Relaxed structures from a DFT study of gaseous NiO2; name: nickel dioxide

They can include metastable forms and fragments. An ion may have rearranged or come apart. Learned potentials proposed many of the starting structures.

The neutral form of NiO2 (1 Ni and 2 O atoms, quintet), relaxed in ωB97X-D3(BJ):
3
pbc="F F F"
Ni 0 0 -0.001
O 1.611 -0.148 0.592
O -1.611 0.148 -0.591

The cation of NiO2 (1 Ni and 2 O atoms, charge +1, doublet), relaxed in ωB97X-D3(BJ):
3
pbc="F F F"
Ni -0.047 0.005 -0.018
O 1.641 -0.175 0.629
O -1.594 0.17 -0.611

The anion of NiO2 (1 Ni and 2 O atoms, charge -1, quartet), relaxed in ωB97X-D3(BJ):
3
pbc="F F F"
Ni 0 0 0
O 1.546 -0.128 0.557
O -1.546 0.128 -0.557
